Relaxed crystal structures

Ba2Co5P4 (C2/m), relaxed in r2SCAN:
{"group": "C2/m", "cell": {"a": 11.724, "b": 3.733, "c": 9.613, "beta": 119.59}, "sites": [["Ba", "4i", 0.3229, 0, 0.3597], ["Co", "2a", 0, 0, 0], ["Co", "4i", 0.1652, 0, 0.9241], ["Co", "4i", 0.4703, 0, 0.8097], ["P", "4i", 0.0276, 0, 0.3027], ["P", "4i", 0.3604, 0, 0.9483]]}

CrCo3P2 (P21/m), relaxed in r2SCAN:
{"group": "P2_1/m", "cell": {"a": 5.791, "b": 3.494, "c": 6.569, "beta": 89.39}, "sites": [["Cr", "2e", 0.0267, 0.25, 0.1685], ["Co", "2e", 0.5253, 0.25, 0.3456], ["Co", "2e", 0.1468, 0.25, 0.5649], ["Co", "2e", 0.6451, 0.25, 0.9344], ["P", "2e", 0.7606, 0.25, 0.6222], ["P", "2e", 0.2785, 0.25, 0.8687]]}

Cr5Co3P4 (Pm), relaxed in r2SCAN:
{"group": "Pm", "cell": {"a": 5.959, "b": 3.544, "c": 6.681, "beta": 90.03}, "sites": [["Cr", "1a", 0.026, 0, 0.17], ["Cr", "1a", 0.539, 0, 0.3333], ["Cr", "1b", 0.9757, 0.5, 0.832], ["Cr", "1b", 0.4911, 0.5, 0.6702], ["Cr", "1a", 0.1482, 0, 0.5641], ["Co", "1a", 0.6493, 0, 0.9436], ["Co", "1b", 0.8591, 0.5, 0.433], ["Co", "1b", 0.3613, 0.5, 0.0645], ["P", "1a", 0.7787, 0, 0.6285], ["P", "1a", 0.283, 0, 0.8739], ["P", "1b", 0.2343, 0.5, 0.3701], ["P", "1b", 0.7313, 0.5, 0.1262]]}

CrCoP (P-62m), relaxed in r2SCAN:
{"group": "P-62m", "cell": {"a": 5.816, "c": 3.524}, "sites": [["Cr", "3g", 0.5875, 0, 0.5], ["Co", "3f", 0.2541, 0, 0], ["P", "2c", "1/3", "2/3", 0], ["P", "1b", 0, 0, 0.5]]}

Cr2Co4P3 (Pm), relaxed in r2SCAN:
{"group": "Pm", "cell": {"a": 5.747, "b": 3.486, "c": 5.786, "beta": 119.57}, "sites": [["Cr", "1a", 0, 0, 0], ["Cr", "1a", 0.1868, 0, 0.6117], ["Co", "1a", 0.5634, 0, 0.3972], ["Co", "1b", 0.3369, 0.5, 0.0068], ["Co", "1b", 0.5942, 0.5, 0.7632], ["Co", "1b", 0.851, 0.5, 0.2685], ["P", "1a", 0.5974, 0, 0.0263], ["P", "1b", 0.2683, 0.5, 0.3471], ["P", "1b", 0.9145, 0.5, 0.6701]]}

Cr2Co4P3 (P-6), relaxed in r2SCAN:
{"group": "P-6", "cell": {"a": 10.006, "c": 3.482}, "sites": [["Co", "3k", 0.8544, 0.0668, 0.5], ["Cr", "3k", 0.1973, 0.7292, 0.5], ["Cr", "3k", 0.5302, 0.3919, 0.5], ["Co", "3j", 0.0812, 0.2445, 0], ["Co", "3j", 0.4195, 0.9172, 0], ["Co", "3j", 0.7489, 0.5799, 0], ["P", "1a", 0, 0, 0], ["P", "1c", "1/3", "2/3", 0], ["P", "1e", "2/3", "1/3", 0], ["P", "3j", -0.0018, 0.6712, 0], ["P", "3k", -0.0053, 0.3252, 0.5]]}

Cr2Co4P3 (Pnma), relaxed in r2SCAN:
{"group": "Pnma", "cell": {"a": 17.545, "b": 3.512, "c": 6.563}, "sites": [["Co", "4c", 0.0121, 0.25, 0.1664], ["Cr", "4c", 0.3453, 0.25, 0.1625], ["Cr", "4c", 0.673, 0.25, 0.1703], ["Co", "4c", 0.0486, 0.25, 0.5634], ["Co", "4c", 0.3803, 0.25, 0.5556], ["Co", "4c", 0.7142, 0.25, 0.5706], ["P", "4c", 0.2577, 0.25, 0.6198], ["P", "4c", 0.5844, 0.25, 0.622], ["P", "4c", 0.9277, 0.25, 0.6397]]}

Cr2Co4P3 (Pnma), relaxed in r2SCAN:
{"group": "Pnma", "cell": {"a": 5.827, "b": 3.514, "c": 19.745}, "sites": [["Co", "4c", 0.0287, 0.25, 0.0547], ["Cr", "4c", 0.0194, 0.25, 0.3907], ["Cr", "4c", 0.0316, 0.25, 0.7232], ["Co", "4c", 0.1379, 0.25, 0.1868], ["Co", "4c", 0.1478, 0.25, 0.5208], ["Co", "4c", 0.1488, 0.25, 0.8565], ["P", "4c", 0.7651, 0.25, 0.208], ["P", "4c", 0.7652, 0.25, 0.5398], ["P", "4c", 0.7814, 0.25, 0.8781]]}
